Relaxed structures: F-43m GaAs(111)A on P63/mmc SrIn2P2(0001)

4 cells of GaAs(111)A on 4 of SrIn2P2(0001), with [10-1] along [11-20]; the film is strained by +2.8% and +2.8% in the plane and −1.1% along its normal. The learned potential PET-MAD placed the film on the substrate, for up to three pairs of terminations. DFT then relaxed up to 6 Å on each side of the interface, with the rest of the substrate held and the rest of the film rigid, and the same atoms of each slab alone.

The interface (28 As, 28 Ga, 24 In, 24 P and 12 Sr atoms), relaxed in r2SCAN+rVV10:
116
Lattice="8.2152 0 0 -4.1076 7.1145 0 0 0 60.48" pbc="T T F"
In 2.053 1.188 6.503
In 6.161 1.188 6.503
In 0 4.745 6.503
In 4.107 4.745 6.503
P 0 2.374 7.715
P 4.108 2.374 7.715
P -2.054 5.932 7.715
P 2.054 5.932 7.715
Sr 0 0.002 9.642
Sr 4.108 0.002 9.642
Sr -2.054 3.559 9.642
Sr 2.054 3.559 9.642
P 2.054 1.186 11.625
P 6.161 1.186 11.625
P 0 4.743 11.625
P 4.108 4.743 11.625
In 0 2.372 12.759
In 4.108 2.372 12.759
In -2.054 5.929 12.759
In 2.054 5.929 12.759
In 0 2.372 15.538
In 4.108 2.372 15.538
In -2.054 5.929 15.538
In 2.054 5.929 15.538
P 2.054 1.186 16.673
P 6.161 1.186 16.673
P 0 4.743 16.673
P 4.108 4.743 16.673
Sr 0 0 18.619
Sr 4.108 0 18.619
Sr -2.054 3.557 18.619
Sr 2.054 3.557 18.619
P 0 2.372 20.565
P 4.108 2.372 20.565
P -2.054 5.929 20.565
P 2.054 5.929 20.565
In 2.054 1.186 21.699
In 6.161 1.186 21.699
In 0 4.743 21.699
In 4.108 4.743 21.699
In 2.054 1.186 24.478
In 6.161 1.186 24.478
In 0 4.743 24.478
In 4.108 4.743 24.478
P 0 2.372 25.613
P 4.108 2.372 25.613
P -2.054 5.929 25.613
P 2.054 5.929 25.613
Sr -0.02 0.039 27.512
Sr 2.045 3.565 27.55
Sr -2.048 3.558 27.572
Sr -0.006 7.069 27.585
P 4.106 4.859 29.392
P 2.013 1.131 29.527
P 6.133 1.148 29.55
P 0.008 4.664 29.584
In 3.986 2.459 30.368
In -2.021 5.863 30.749
In 2.059 5.877 30.716
In -0.027 2.289 30.754
As 5.278 3.088 32.485
Ga 0.148 2.107 33.394
Ga 2.195 5.543 33.359
Ga -1.813 5.785 33.417
Ga 4.512 1.459 33.952
As 4.345 4.595 34.202
As 0.164 4.428 34.301
As 2.241 0.913 34.419
As 6.658 0.59 34.54
Ga 4.436 4.217 36.746
Ga 2.374 0.693 36.849
Ga 0.323 4.256 36.761
Ga 6.511 0.667 36.932
As -1.72 3.053 37.597
As 2.388 3.053 37.597
As -3.773 6.61 37.597
As 0.334 6.61 37.597
Ga -1.719 3.053 40.047
Ga 2.388 3.053 40.047
Ga -3.773 6.61 40.047
Ga 0.335 6.61 40.047
As 0.334 1.867 40.824
As 4.442 1.867 40.824
As -1.72 5.424 40.824
As 2.388 5.424 40.824
Ga 0.334 1.867 43.273
Ga 4.442 1.867 43.273
Ga -1.719 5.424 43.273
Ga 2.388 5.424 43.273
As 2.388 0.681 44.05
As 6.495 0.681 44.05
As 0.334 4.238 44.05
As 4.442 4.238 44.05
Ga 2.388 0.681 46.499
Ga 6.496 0.681 46.499
Ga 0.335 4.239 46.499
Ga 4.442 4.239 46.499
As -1.72 3.053 47.276
As 2.388 3.053 47.276
As -3.773 6.61 47.276
As 0.334 6.61 47.276
Ga -1.726 3.053 49.728
Ga 2.38 3.072 49.737
Ga -3.798 6.598 49.737
Ga 0.344 6.598 49.738
As 0.346 1.854 50.52
As 4.416 1.855 50.519
As -1.727 5.445 50.523
As 2.381 5.424 50.496
Ga -0.12 2.122 52.919
Ga 4.887 2.129 52.919
Ga -1.73 4.901 52.922
Ga 2.374 5.424 52.948
As 6.487 0.641 53.983
As 0.36 4.256 53.985
As 4.394 4.259 53.98

The strained slab of F-43m GaAs(111)A alone (28 As and 28 Ga atoms), relaxed in r2SCAN+rVV10:
56
Lattice="8.2152 0 0 -4.1076 7.1145 0 0 0 35.84" pbc="T T F"
As -1.745 3.067 6.798
Ga 0.054 2.027 8.354
Ga 4.67 2.013 8.362
Ga -1.732 5.152 8.362
As 2.365 0.693 8.858
Ga 2.385 5.424 9.286
As 6.479 0.679 9.445
As 0.328 4.251 9.444
As 4.437 4.241 9.463
Ga 2.377 0.69 11.543
Ga 6.483 0.671 11.878
Ga 0.339 4.258 11.878
Ga 4.412 4.258 11.889
As -1.73 3.061 12.578
As 2.378 3.061 12.578
As -3.784 6.618 12.578
As 0.324 6.618 12.578
Ga -1.73 3.061 15.027
Ga 2.378 3.061 15.027
Ga -3.783 6.618 15.027
Ga 0.324 6.618 15.027
As 0.324 1.875 15.804
As 4.432 1.875 15.804
As -1.73 5.432 15.804
As 2.378 5.432 15.804
Ga 0.324 1.875 18.253
Ga 4.432 1.875 18.253
Ga -1.73 5.432 18.253
Ga 2.378 5.432 18.253
As 2.378 0.689 19.03
As 6.485 0.689 19.03
As 0.324 4.247 19.03
As 4.432 4.247 19.03
Ga 2.378 0.689 21.48
Ga 6.486 0.689 21.48
Ga 0.324 4.247 21.48
Ga 4.432 4.247 21.48
As -1.73 3.061 22.256
As 2.378 3.061 22.256
As -3.784 6.618 22.256
As 0.324 6.618 22.256
Ga -1.736 3.061 24.708
Ga 2.37 3.08 24.717
Ga -3.808 6.606 24.717
Ga 0.333 6.607 24.718
As 0.336 1.862 25.5
As 4.406 1.863 25.499
As 2.37 5.432 25.476
As -1.738 5.453 25.503
Ga -0.13 2.13 27.9
Ga 4.877 2.137 27.9
Ga -1.74 4.909 27.902
Ga 2.364 5.433 27.928
As 6.477 0.649 28.964
As 0.35 4.264 28.965
As 4.383 4.267 28.96

The interface (28 As, 28 Ga, 24 In, 24 P and 12 Sr atoms), relaxed in r2SCAN+rVV10:
116
Lattice="8.2152 0 0 -4.1076 7.1145 0 0 0 61.44" pbc="T T F"
In 2.053 1.188 6.616
In 6.161 1.188 6.616
In 0 4.745 6.616
In 4.107 4.745 6.616
P 0 2.374 7.828
P 4.108 2.374 7.828
P -2.054 5.932 7.828
P 2.054 5.932 7.828
Sr 0 0.002 9.755
Sr 4.108 0.002 9.755
Sr -2.054 3.559 9.755
Sr 2.054 3.559 9.755
P 2.054 1.186 11.738
P 6.161 1.186 11.738
P 0 4.743 11.738
P 4.108 4.743 11.738
In 0 2.372 12.873
In 4.108 2.372 12.873
In -2.054 5.929 12.873
In 2.054 5.929 12.873
In 0 2.372 15.651
In 4.108 2.372 15.651
In -2.054 5.929 15.651
In 2.054 5.929 15.651
P 2.054 1.186 16.786
P 6.161 1.186 16.786
P 0 4.743 16.786
P 4.108 4.743 16.786
Sr 0 0 18.732
Sr 4.108 0 18.732
Sr -2.054 3.557 18.732
Sr 2.054 3.557 18.732
P 0 2.372 20.678
P 4.108 2.372 20.678
P -2.054 5.929 20.678
P 2.054 5.929 20.678
In 2.054 1.186 21.812
In 6.161 1.186 21.812
In 0 4.743 21.812
In 4.108 4.743 21.812
In 2.054 1.186 24.591
In 6.161 1.186 24.591
In 0 4.743 24.591
In 4.108 4.743 24.591
P 0 2.372 25.726
P 4.108 2.372 25.726
P -2.054 5.929 25.726
P 2.054 5.929 25.726
Sr 4.102 0.022 27.654
Sr 2.068 3.549 27.665
Sr 6.139 3.55 27.654
Sr 8.205 0.005 27.762
P -0.011 4.748 29.54
P 2.161 1.252 29.705
P 6.003 1.276 29.692
P 4.102 4.615 29.705
In -0.02 2.34 30.564
In -2.078 5.941 30.564
In 2.07 5.96 30.565
In 4.093 2.379 31.482
Ga 0.015 2.459 33.158
Ga -1.986 5.887 33.203
Ga 1.984 5.869 33.159
As 6.035 3.482 33.549
As 4.107 0.144 33.55
As 2.207 3.467 33.569
As 8.206 0.003 33.672
Ga 4.123 0.004 36.017
Ga 2.112 3.52 36.025
Ga 6.162 3.536 36.017
Ga -4.088 7.1 36.137
As 2.079 1.171 36.849
As 6.166 1.179 36.841
As 0.027 4.723 36.788
As 4.13 4.723 36.849
Ga 2.065 1.175 39.283
Ga 6.173 1.175 39.283
Ga 0.012 4.732 39.283
Ga 4.119 4.732 39.283
As 0.011 2.361 40.059
As 4.119 2.361 40.059
As -2.042 5.918 40.059
As 2.065 5.918 40.059
Ga 0.012 2.361 42.509
Ga 4.119 2.361 42.509
Ga -2.042 5.918 42.509
Ga 2.065 5.918 42.509
As -2.042 3.547 43.285
As 2.065 3.547 43.285
As -4.096 7.104 43.285
As 0.011 7.104 43.285
Ga -2.042 3.547 45.735
Ga 2.065 3.547 45.735
Ga -4.096 7.104 45.735
Ga 0.012 7.104 45.735
As 2.065 1.175 46.512
As 6.173 1.175 46.512
As 0.011 4.733 46.512
As 4.119 4.733 46.512
Ga 2.065 1.175 48.961
Ga 6.173 1.175 48.961
Ga 0.012 4.732 48.961
Ga 4.119 4.732 48.961
As -2.042 5.922 49.607
As -0.003 2.355 49.765
As 4.134 2.356 49.773
As 2.067 5.931 49.775
Ga -2.049 5.904 51.984
Ga -0.056 2.333 52.278
Ga 4.167 2.341 52.294
Ga 2.069 5.974 52.299
As 2.053 3.54 52.681
As -2.043 3.636 53.094
As -4.014 7.067 53.071
As -0.069 7.056 53.065
Ga -2.017 5.979 54.789

The strained slab of F-43m GaAs(111)A alone (28 As and 28 Ga atoms), relaxed in r2SCAN+rVV10:
56
Lattice="8.2152 0 0 -4.1076 7.1145 0 0 0 34.56" pbc="T T F"
Ga 0.019 2.544 6.633
Ga -1.886 5.824 6.634
Ga 1.906 5.813 6.633
As 4.111 0.213 6.677
As 2.291 3.412 6.673
As 5.972 3.436 6.677
As 4.113 7.103 6.735
Ga -2.043 3.544 9.168
Ga 2.073 3.541 9.164
Ga -4.096 7.102 9.237
Ga 0.012 7.104 9.168
As 2.072 1.176 9.99
As 6.167 1.177 9.99
As 0.014 4.73 9.988
As 4.121 4.724 9.99
Ga 2.06 1.178 12.44
Ga 6.168 1.178 12.44
Ga 0.007 4.735 12.44
Ga 4.114 4.735 12.44
As 0.006 2.364 13.217
As 4.114 2.364 13.217
As -2.047 5.921 13.217
As 2.06 5.921 13.217
Ga 0.006 2.364 15.666
Ga 4.114 2.364 15.666
Ga -2.047 5.921 15.666
Ga 2.06 5.921 15.666
As -2.047 3.55 16.443
As 2.06 3.55 16.443
As -4.101 7.107 16.443
As 0.006 7.107 16.443
Ga -2.047 3.55 18.893
Ga 2.06 3.55 18.893
Ga -4.101 7.107 18.893
Ga 0.007 7.107 18.893
As 2.06 1.178 19.669
As 6.168 1.178 19.669
As 0.006 4.736 19.669
As 4.114 4.736 19.669
Ga 2.06 1.178 22.119
Ga 6.168 1.178 22.119
Ga 0.007 4.735 22.119
Ga 4.114 4.735 22.119
As -2.047 5.925 22.765
As -0.008 2.358 22.923
As 4.129 2.359 22.931
As 2.062 5.934 22.933
Ga -2.054 5.907 25.142
Ga -0.061 2.336 25.435
Ga 4.162 2.344 25.451
Ga 2.064 5.977 25.457
As 2.048 3.543 25.838
As -4.019 7.07 26.228
As -0.074 7.059 26.222
As -2.048 3.639 26.252
Ga -2.022 5.982 27.947
